Relaxed surfaces of YPdSb (F-43m)

Miller indices refer to the conventional cell with roughly a = 6.6 Å. A slab's termination, or an adsorbate's site, needn't be the most stable one. Unless it was free, the lattice is the bulk crystal's, which may come from another functional.

A (100) slab (10 Pd, 10 Sb and 10 Y atoms), relaxed in r2SCAN:
30
Lattice="6.5749 0 0 0 6.5749 0 0 0 31.7373" pbc="T T F"
Pd 1.644 4.931 8.094
Sb 3.329 0.042 9.247
Sb 6.533 3.245 9.247
Y 6.494 0.081 9.346
Y 3.368 3.207 9.346
Pd 1.644 1.644 10.976
Pd 4.931 4.931 10.976
Sb 6.571 0.004 12.587
Y 0.005 3.293 12.576
Sb 3.291 3.284 12.587
Y 3.282 6.57 12.576
Pd 4.931 1.644 14.22
Pd 1.644 4.931 14.226
Sb 3.288 0 15.869
Y 6.574 0 15.869
Y 3.288 3.287 15.869
Sb 6.574 3.287 15.869
Pd 1.644 1.644 17.511
Pd 4.931 4.931 17.518
Y 3.282 0.005 19.162
Y 0.005 3.282 19.162
Sb 3.291 3.291 19.15
Sb 6.571 6.571 19.15
Pd 4.931 1.644 20.762
Pd 1.644 4.931 20.762
Y 3.368 3.368 22.391
Y 6.494 6.494 22.391
Sb 6.533 3.33 22.491
Sb 3.329 6.533 22.491
Pd 1.644 1.644 23.644

A (100) slab (5 Pd, 5 Sb and 5 Y atoms), relaxed in r2SCAN with the first 6 atoms held:
15
Lattice="4.6492 0 0 0 4.6492 0 0 0 30.0936" pbc="T T F"
Y 0 0 12.581
Sb 2.325 2.325 12.581
Pd 0 2.325 14.225
Sb 0 0 15.869
Y 2.325 2.325 15.869
Pd 2.325 0 17.512
Pd 0 2.325 7.935
Sb 0 0 9.208
Y 2.325 2.325 9.356
Pd 2.325 0 10.969
Sb 2.325 2.325 19.145
Y 0 0 19.163
Pd 0 2.325 20.758
Y 2.325 2.325 22.389
Sb 0 0 22.482

A (110) slab (7 Pd, 7 Sb and 7 Y atoms), relaxed in r2SCAN:
21
Lattice="4.6492 0 0 0 6.5749 0 0 0 29.2475" pbc="T T F"
Sb 0 3.307 7.561
Y 0 6.568 7.725
Pd 2.325 1.642 7.82
Y 2.325 3.284 9.948
Pd 0 4.976 10.006
Sb 2.325 6.543 9.968
Y 0 0.009 12.311
Pd 2.325 1.632 12.297
Sb 0 3.284 12.3
Y 2.325 3.274 14.624
Pd 0 4.931 14.624
Sb 2.325 6.561 14.624
Y 0 0.009 16.936
Sb 0 3.284 16.948
Pd 2.325 1.632 16.95
Pd 0 4.976 19.241
Y 2.325 3.284 19.3
Sb 2.325 6.543 19.28
Pd 2.325 1.642 21.428
Y 0 6.568 21.522
Sb 0 3.307 21.687

A (310) slab (10 Pd, 10 Sb and 10 Y atoms), relaxed in r2SCAN:
30
Lattice="6.5749 0 0 0 10.3959 0 0 0 24.6563" pbc="T T F"
Sb 6.473 7.269 7.623
Y 3.147 7.482 7.795
Pd 5 1.891 7.974
Y 0.096 10.236 8.696
Sb 3.271 10.379 8.65
Pd 1.64 5.306 8.832
Sb 0.081 3.132 9.635
Y 3.309 3.087 9.759
Pd 4.889 8.331 9.825
Y 0.001 6.247 10.748
Pd 1.648 1.023 10.776
Sb 3.314 6.23 10.766
Pd 4.934 4.164 11.804
Sb 0.011 9.354 11.826
Y 3.28 9.363 11.861
Sb 3.298 2.081 12.83
Y 6.568 2.072 12.795
Pd 1.647 7.272 12.852
Pd 4.935 0.017 13.88
Sb 0.026 5.205 13.89
Y 3.289 5.189 13.908
Pd 1.602 3.104 14.831
Y 0.022 8.348 14.897
Sb 3.369 8.303 15.021
Pd 4.927 6.13 15.824
Sb 6.559 1.057 16.006
Y 3.383 1.199 15.96
Pd 1.713 9.545 16.682
Y 6.434 3.954 16.862
Sb 3.185 4.167 17.033

A (210) slab (20 Pd, 20 Sb and 20 Y atoms), relaxed in r2SCAN:
60
Lattice="6.5749 0 0 0 14.702 0 0 0 30.002" pbc="T T F"
Pd 4.883 1.968 7.938
Sb 3.193 14.586 8.25
Sb 6.479 7.388 8.366
Y 0.025 0.017 8.489
Y 3.145 7.578 8.579
Pd 1.632 5.257 9.275
Pd 4.946 12.529 9.264
Sb 0.037 3 9.754
Y 0.082 10.178 9.836
Y 3.267 2.894 9.892
Sb 3.327 10.325 9.85
Pd 1.622 0.728 10.634
Pd 4.906 8.109 10.695
Y 0.005 5.904 11.31
Sb 3.321 5.884 11.314
Sb 0.047 13.186 11.307
Y 3.311 13.238 11.297
Pd 4.932 3.683 12.047
Pd 1.639 11.031 12.079
Sb 3.303 1.468 12.793
Y 6.57 1.486 12.771
Sb 0.016 8.831 12.823
Y 3.284 8.844 12.838
Pd 1.663 6.617 13.531
Pd 4.956 13.963 13.515
Sb 0.019 4.417 14.253
Y 3.305 4.41 14.259
Y 0.018 11.761 14.28
Sb 3.309 11.771 14.28
Pd 1.656 2.2 14.974
Pd 4.943 9.562 15.028
Y 3.306 0.001 15.722
Sb 3.306 7.344 15.749
Y 0.018 7.351 15.743
Sb 0.022 14.693 15.722
Pd 4.95 5.144 16.471
Pd 1.669 12.5 16.487
Sb 3.304 2.931 17.179
Y 6.571 2.918 17.164
Sb 0.015 10.294 17.209
Y 3.283 10.275 17.231
Pd 4.926 0.73 17.923
Pd 1.644 8.079 17.955
Sb 0.033 5.878 18.688
Y 3.293 5.857 18.692
Y 0.024 13.226 18.705
Sb 3.334 13.278 18.695
Pd 1.619 3.652 19.307
Pd 4.91 11.034 19.368
Y 6.554 8.868 20.11
Sb 0.04 1.437 20.152
Y 3.37 1.584 20.166
Sb 3.325 8.761 20.248
Pd 4.919 6.504 20.727
Pd 1.659 13.935 20.738
Y 6.433 4.184 21.423
Y 3.313 11.744 21.513
Sb 3.191 4.374 21.636
Sb 6.481 11.877 21.752
Pd 1.595 9.794 22.064
